Relaxed structures from a DFT study of interstitial H near the interface of monoclinic HfO2(001) on amorphous SiO2

They can include metastable forms and reference structures, such as a clean host or a free molecule. Learned potentials proposed many of the starting structures, and made any amorphous part.

A periodic cell (Hf100O356Si78), relaxed in HSE06:
534
Lattice="11.5873 11.5557 0 -11.3424 11.5557 0 0 0 26.6217" pbc="T T T"
O -0.966 1.832 0.109
O 0.528 4.082 0.056
O 2.878 8.646 0.092
O -3.523 8.838 0.106
O 7.941 8.838 0.106
O -8.01 11.327 0.095
O 3.455 11.327 0.095
O -0.843 13.387 0.109
O 0.651 15.638 0.056
O 3.001 20.202 0.092
O 1.181 6.738 0.213
O 1.303 18.294 0.213
O -5.184 15.71 0.314
O 6.281 15.71 0.314
O -1.829 5.299 0.526
O 0.59 9.31 0.513
O -8.56 13.857 0.516
O 2.905 13.857 0.516
O -1.707 16.854 0.526
O 0.712 20.865 0.513
O -3.885 11.817 0.622
O 7.579 11.817 0.622
Hf -5.775 11.408 0.68
Hf 5.69 11.409 0.68
O -6.01 7.022 0.758
O 5.455 7.022 0.758
Hf 3.547 6.786 0.949
Hf 3.669 18.342 0.949
Hf -1.465 9.017 0.974
Hf -1.343 20.573 0.974
Hf 0.785 2.235 1.225
Hf 0.908 13.79 1.225
Hf -3.706 4.49 1.253
Hf -3.584 16.046 1.253
Hf -2.218 12.348 1.41
Hf 9.247 12.348 1.41
Hf -6.616 14.752 1.394
Hf 4.849 14.752 1.394
Hf 0.129 5.589 1.587
Hf -9.058 10.101 1.554
Hf 2.407 10.101 1.554
Hf 0.252 17.145 1.587
Hf -4.644 7.996 1.678
Hf 6.821 7.995 1.678
O 3.618 4.907 1.762
O -10.146 11.873 1.782
O 1.319 11.873 1.782
O -3.03 14.244 1.819
O 8.435 14.244 1.819
O 3.74 16.463 1.762
O -5.611 9.735 1.889
O 5.854 9.735 1.889
O -0.836 7.355 2.007
O -0.713 18.911 2.007
O -1.337 10.693 2.4
O 10.128 10.694 2.4
O -5.872 13.008 2.365
O 5.593 13.008 2.365
O 0.908 3.779 2.545
O -3.721 6.17 2.465
O 1.031 15.334 2.545
O -3.599 17.726 2.465
O -8.18 8.359 2.568
O 3.284 8.359 2.568
O -0.642 1.748 2.741
O -2.848 8.671 2.72
O 8.617 8.671 2.72
O -0.519 13.303 2.741
O 1.675 6.272 2.825
O -7.609 10.964 2.786
O 3.856 10.964 2.786
O -5.038 15.577 2.83
O 6.427 15.577 2.83
O 1.797 17.827 2.825
O -1.139 5.118 3.229
O -7.799 14.412 3.229
O 3.666 14.412 3.229
O -1.017 16.674 3.229
O 1.248 9.74 3.271
O -3.199 12.116 3.286
O 8.266 12.116 3.286
O 1.371 21.295 3.271
O -5.577 7.584 3.491
O 5.888 7.584 3.491
Hf 2.621 4.621 3.697
Hf -1.971 6.971 3.711
Hf -6.628 9.351 3.748
Hf 4.837 9.351 3.748
Hf -11.127 11.559 3.655
Hf 0.338 11.559 3.655
Hf -4.196 13.849 3.691
Hf 7.269 13.849 3.691
Hf 2.744 16.177 3.697
Hf -1.848 18.527 3.711
Hf -7.372 12.612 4.032
Hf 4.093 12.612 4.032
Hf 1.769 7.934 4.132
Hf -2.799 10.303 4.101
Hf 8.666 10.303 4.101
Hf 1.892 19.49 4.132
Hf -0.606 3.355 4.159
Hf -5.149 5.692 4.178
Hf -0.484 14.911 4.159
Hf -5.026 17.248 4.178
O -9.405 12.348 4.412
O 2.06 12.348 4.412
O -2.608 3.041 4.511
O 4.322 5.392 4.483
O -4.809 10.032 4.46
O 6.655 10.032 4.46
O -2.486 14.596 4.511
O 4.444 16.947 4.483
O -0.238 7.56 4.568
O -0.116 19.116 4.568
O -0.92 10.558 5.047
O 10.545 10.558 5.047
O -5.48 12.875 5.037
O 5.985 12.875 5.037
O 1.307 3.641 5.103
O -3.247 5.934 5.119
O 1.429 15.196 5.103
O -3.125 17.49 5.119
O -7.821 8.254 5.159
O 3.644 8.254 5.159
O -0.31 1.47 5.338
O -7.085 10.724 5.35
O 4.38 10.724 5.35
O -0.187 13.026 5.338
O 2.069 6.079 5.416
O -2.51 8.387 5.373
O -4.736 15.337 5.388
O 6.729 15.337 5.388
O 2.191 17.635 5.416
O -2.387 19.943 5.373
O 1.364 8.973 5.919
O -3.183 11.302 5.925
O 8.281 11.302 5.925
O -7.746 13.604 5.902
O 3.719 13.604 5.902
O 1.487 20.529 5.919
O -0.966 4.386 5.958
O -0.843 15.942 5.958
O -5.507 6.596 6.051
O 5.958 6.596 6.051
Hf 1.596 1.741 6.285
Hf -2.982 4.058 6.348
Hf -0.61 8.622 6.343
Hf -5.181 10.963 6.296
Hf 6.284 10.963 6.296
Hf 1.718 13.296 6.285
Hf -2.859 15.614 6.348
Hf -0.488 20.178 6.343
Hf 3.93 6.36 6.377
Hf 4.053 17.915 6.377
Hf -8.357 9.657 6.746
Hf 3.108 9.657 6.746
Hf -1.437 11.977 6.713
Hf 10.028 11.977 6.713
Hf -6.024 14.31 6.719
Hf 5.441 14.31 6.719
Hf 0.774 5.067 6.79
Hf -3.764 7.35 6.793
Hf 0.897 16.623 6.79
Hf -3.641 18.906 6.793
O -9.327 11.447 7.042
O 2.138 11.447 7.042
O 4.368 4.536 7.143
O -4.747 9.126 7.104
O 6.717 9.126 7.104
O -2.371 13.793 7.134
O 9.094 13.793 7.134
O 4.49 16.091 7.143
O -0.148 6.858 7.238
O -0.026 18.414 7.238
O -0.586 10.28 7.644
O -0.464 21.835 7.644
O 1.651 3.356 7.713
O -5.135 12.607 7.659
O 6.33 12.607 7.659
O 1.773 14.911 7.713
O -2.893 5.657 7.77
O -7.464 7.96 7.767
O 4.001 7.96 7.767
O -2.771 17.212 7.77
O 0.105 1.29 7.949
O -6.678 10.519 7.932
O 4.787 10.519 7.932
O 0.227 12.846 7.949
O 2.451 5.917 8.04
O -2.109 8.193 8.034
O -4.32 15.181 7.994
O 7.145 15.181 7.994
O 2.573 17.472 8.04
O -1.986 19.748 8.034
O 2.01 9.302 8.507
O -2.516 11.637 8.518
O 8.949 11.637 8.518
O -7.062 13.988 8.538
O 4.403 13.988 8.538
O 2.132 20.858 8.507
O -0.309 4.708 8.618
O -0.186 16.263 8.618
O -4.798 7.035 8.68
O 6.667 7.035 8.68
Hf -5.796 8.807 8.94
Hf 5.669 8.807 8.94
Hf -10.376 11.114 8.874
Hf 1.089 11.114 8.874
Hf -3.431 13.428 8.902
Hf 8.034 13.428 8.902
Hf 3.324 4.208 8.974
Hf 3.447 15.764 8.974
Hf -1.232 6.512 9.069
Hf -1.11 18.068 9.069
Hf -6.64 12.153 9.286
Hf 4.825 12.153 9.286
Hf 0.159 2.894 9.374
Hf -4.364 5.206 9.437
Hf -2.086 9.832 9.359
Hf 9.378 9.832 9.359
Hf 0.282 14.45 9.374
Hf -4.242 16.762 9.437
Hf 2.491 7.554 9.454
Hf 2.613 19.11 9.454
O -4.073 9.536 9.73
O 7.392 9.536 9.73
O -8.636 11.814 9.665
O 2.829 11.814 9.665
O -1.827 2.438 9.87
O 0.529 7.101 9.924
O -1.705 13.993 9.87
O -6.247 16.449 9.863
O 5.218 16.449 9.863
O 0.652 18.657 9.924
O -0.208 10.134 10.201
O -0.086 21.69 10.201
O 2.021 3.181 10.305
O -4.755 12.399 10.254
O 6.71 12.399 10.254
O 2.143 14.736 10.305
O -2.502 5.376 10.396
O -7.038 7.738 10.39
O 4.427 7.738 10.39
O -2.38 16.932 10.396
O 0.466 0.992 10.548
O -6.325 10.229 10.513
O 5.14 10.229 10.513
O 0.589 12.548 10.548
O -4.005 14.847 10.531
O 7.46 14.847 10.531
O 2.835 5.601 10.636
O 2.957 17.157 10.636
O -1.77 7.912 10.731
O -1.647 19.468 10.731
O 2.111 8.831 11.108
O -2.494 10.95 11.137
O 8.971 10.95 11.137
O -7.024 13.178 11.066
O 4.44 13.178 11.066
O 2.234 20.386 11.108
O -0.212 3.869 11.253
O -0.09 15.425 11.253
O -4.749 6.118 11.516
Hf -9.021 12.765 11.525
Hf 2.444 12.765 11.525
O -4.627 17.674 11.516
Hf -2.248 3.624 11.586
Hf 4.71 5.923 11.627
Hf -4.402 10.456 11.604
Hf 7.063 10.456 11.604
Hf -2.125 15.18 11.586
Hf 4.833 17.478 11.627
Hf 0.116 8.246 11.712
Hf 0.238 19.802 11.712
Hf -0.708 11.531 11.832
Hf 10.757 11.531 11.832
Hf -5.213 13.754 11.794
Hf 6.252 13.754 11.794
Hf -7.611 9.464 11.898
Hf 3.854 9.464 11.898
Hf 1.554 4.591 12.032
Hf 1.676 16.147 12.032
O -8.444 11.138 12.341
O 3.021 11.138 12.341
Hf -3.053 7.029 12.387
O -3.941 8.757 12.376
O 7.524 8.757 12.376
Hf -2.931 18.585 12.387
O -6.333 15.413 12.49
O 5.132 15.413 12.49
O 1.463 6.868 12.574
O 1.585 18.424 12.574
O -0.449 9.834 12.708
O -0.326 21.389 12.708
O 2.542 2.89 12.845
O -1.708 13.203 12.796
O 9.757 13.203 12.796
O 2.664 14.445 12.845
O -4.139 12.226 12.878
O 7.326 12.226 12.878
O -7.46 7.704 12.996
O 4.005 7.704 12.996
O -3.728 14.624 13.04
O 7.737 14.624 13.04
O -2.117 4.941 13.085
O -6.01 10.507 13.086
O 5.455 10.507 13.086
O -1.995 16.497 13.085
O -0.981 7.066 13.177
O -10.653 12.205 13.153
O 0.812 12.205 13.153
O -0.858 18.621 13.177
O 3.287 5.386 13.272
O 3.409 16.942 13.272
Si -7.346 14.663 13.542
Si 4.119 14.663 13.542
Si 2.717 6.878 13.589
O -6.563 13.156 13.597
O 4.902 13.156 13.597
Si -3.095 13.258 13.644
Si 8.37 13.258 13.644
Si 2.839 18.434 13.589
O 0.47 4.774 13.652
O 0.593 16.33 13.652
Si -0.881 5.576 13.937
Si -0.758 17.132 13.937
Si -6.311 11.609 14.233
Si 5.154 11.609 14.233
O 1.601 9.819 14.269
O 1.724 21.374 14.269
O -3.391 6.924 14.366
O -3.269 18.48 14.366
Si -10.643 11.277 14.466
Si 0.822 11.277 14.466
O 2.304 7.403 15.065
O -0.682 11.012 15.06
O 10.783 11.012 15.06
O -7.546 11.059 15.073
O 3.919 11.059 15.073
O -7.45 15.068 15.056
O 4.014 15.068 15.056
O 2.427 18.959 15.065
O -3.147 13.235 15.267
O 8.318 13.235 15.267
O -5.209 11.807 15.383
O 6.256 11.807 15.383
O -1.059 5.369 15.536
Si 1.616 8.796 15.537
O -0.936 16.925 15.536
Si 1.739 20.352 15.537
O -2.497 9.097 15.565
O 8.968 9.097 15.565
O -9.836 11.956 15.718
O 1.629 11.956 15.718
Si -3.236 7.652 15.776
Si -3.113 19.207 15.776
O 0.073 8.643 15.963
Si -1.11 9.765 16.014
O 0.195 20.198 15.963
Si -0.988 21.321 16.014
Si -4.455 12.942 16.232
Si 7.01 12.942 16.232
Si -8.568 11.124 16.302
Si 2.897 11.124 16.302
O -4.692 7.852 16.423
O 6.773 7.852 16.423
O -5.345 14.295 16.436
O 6.12 14.295 16.436
Si -6.738 15.137 16.489
Si 4.727 15.137 16.489
O -9.005 9.595 16.677
O 2.46 9.595 16.677
O 4.771 5.157 16.779
O 4.893 16.713 16.779
O -2.435 6.875 16.982
O -2.312 18.43 16.982
Si -1.209 5.832 17.073
Si -1.087 17.388 17.073
O -1.23 10.317 17.51
O 10.235 10.317 17.51
O -7.811 14.522 17.515
O 3.654 14.522 17.515
O 0.154 6.548 17.567
O -7.937 11.878 17.568
O 3.527 11.878 17.568
O 0.277 18.104 17.567
O -6.888 7.707 17.658
O 4.577 7.707 17.658
O -4.138 12.332 17.693
O 7.327 12.332 17.693
Si -5.38 8.314 17.79
Si 6.085 8.314 17.79
Si 4.2 6.149 17.93
O -5.143 9.899 17.878
O 6.321 9.899 17.878
Si 4.323 17.705 17.93
O 2.622 5.995 18.126
O 2.745 17.551 18.126
O -1.445 4.667 18.218
O -1.323 16.223 18.218
Si -8.267 13.247 18.374
Si 3.198 13.247 18.374
O 1.502 1.713 18.701
Si -4.431 11.085 18.714
Si 7.034 11.085 18.714
O 1.625 13.269 18.701
Si 1.2 6.363 18.774
Si 1.323 17.918 18.774
Si -1.4 10.588 19.076
Si 10.065 10.588 19.076
O -4.811 7.693 19.189
O 6.654 7.693 19.189
O 4.974 5.662 19.259
O 5.097 17.217 19.259
O -2.995 10.697 19.374
O 8.47 10.697 19.374
O -0.599 11.933 19.446
O 10.866 11.933 19.446
O 1.323 7.715 19.628
O 1.445 19.271 19.628
Si -0.752 4.375 19.687
O 0.654 5.177 19.724
O -7.367 13.284 19.696
O 4.098 13.284 19.696
Si -0.63 15.93 19.687
O 0.777 16.732 19.724
Si 0.388 1.467 19.853
O -0.716 9.39 19.929
O -5.512 11.393 19.87
O 5.953 11.393 19.87
Si 0.51 13.023 19.853
O -0.593 20.945 19.929
O -0.443 2.832 20.001
O -0.321 14.387 20.001
Si -5.326 6.432 20.056
Si 6.139 6.432 20.056
O -4.088 5.45 20.322
O -3.966 17.005 20.322
Si 0.728 8.916 20.499
O -9.642 10.12 20.456
O 1.823 10.12 20.456
Si 0.851 20.471 20.499
Si -6.521 12.343 20.687
Si 4.944 12.343 20.687
O -1.674 4.862 20.926
O -1.552 16.417 20.926
O -10.155 12.551 21.202
O 1.31 12.551 21.202
O -6.003 6.826 21.483
O 5.462 6.826 21.483
O -5.51 13.274 21.518
O 5.955 13.274 21.518
Si -3.14 5.012 21.552
Si -9.264 11.232 21.585
Si 2.201 11.232 21.585
O -7.66 11.543 21.553
O 3.805 11.543 21.553
Si -3.018 16.568 21.552
O -6.116 15.755 21.991
O 5.349 15.755 21.991
O 0.554 8.475 22.051
O -3.594 15.15 22.148
O 7.871 15.15 22.148
O 0.677 20.03 22.051
Si -5.095 14.559 22.377
Si 6.37 14.559 22.377
Si 5.033 5.704 22.567
Si 5.155 17.26 22.567
O -3.172 6.192 22.685
O -3.05 17.747 22.685
O -9.745 10.602 23.021
O 1.72 10.602 23.021
O 3.541 5.827 23.107
O 3.663 17.383 23.107
Si 0.751 9.328 23.409
Si 0.873 20.884 23.409
O -5.464 5.843 23.854
O -0.684 9.809 23.949
O -5.282 14.033 23.905
O 6.183 14.033 23.905
O -5.342 17.399 23.854
O -0.562 21.365 23.949
Si -4.069 6.61 23.985
Si -3.947 18.166 23.985
O -4.345 8.172 24.25
O 7.12 8.172 24.25
O -1.203 12.25 24.335
O 10.261 12.25 24.335
O -0.227 2.979 24.422
O 1.708 4.671 24.364
O -0.105 14.535 24.422
O 1.83 16.226 24.364
O -3.179 10.409 24.494
O 8.286 10.409 24.494
Si 3.216 5.173 24.561
O 1.337 8.406 24.598
O -7.81 12.988 24.592
O 3.655 12.988 24.592
Si 3.339 16.728 24.561
O 1.459 19.962 24.598
O -0.753 5.494 24.761
Si -1.653 10.761 24.801
Si 9.812 10.761 24.801
O -0.631 17.05 24.761
Si -6.534 13.988 24.903
Si 4.931 13.988 24.903
O -7.201 15.445 24.931
O 4.263 15.445 24.931
Si 0.332 4.353 25.068
Si 0.455 15.908 25.068
Si -0.367 1.607 25.212
Si -0.245 13.163 25.212
O -3.315 6.03 25.299
Si -4.186 9.414 25.294
Si 7.279 9.414 25.294
O -3.193 17.586 25.299
O 3.444 6.215 25.712
O -5.514 10.2 25.716
O 5.95 10.2 25.716
O -10.209 12.631 25.68
O 1.256 12.631 25.68
O 3.567 17.771 25.712
Si -1.779 6.21 25.777
Si -1.656 17.766 25.777
O -1.319 7.715 26.013
Si -8.573 12.653 25.985
Si 2.892 12.653 25.985
O -1.197 19.27 26.013
Si 1.381 8.217 26.195
Si 1.503 19.773 26.195
O -1.49 10.758 26.418
O 9.975 10.758 26.418
O -6.133 13.387 26.373
O 5.332 13.387 26.373
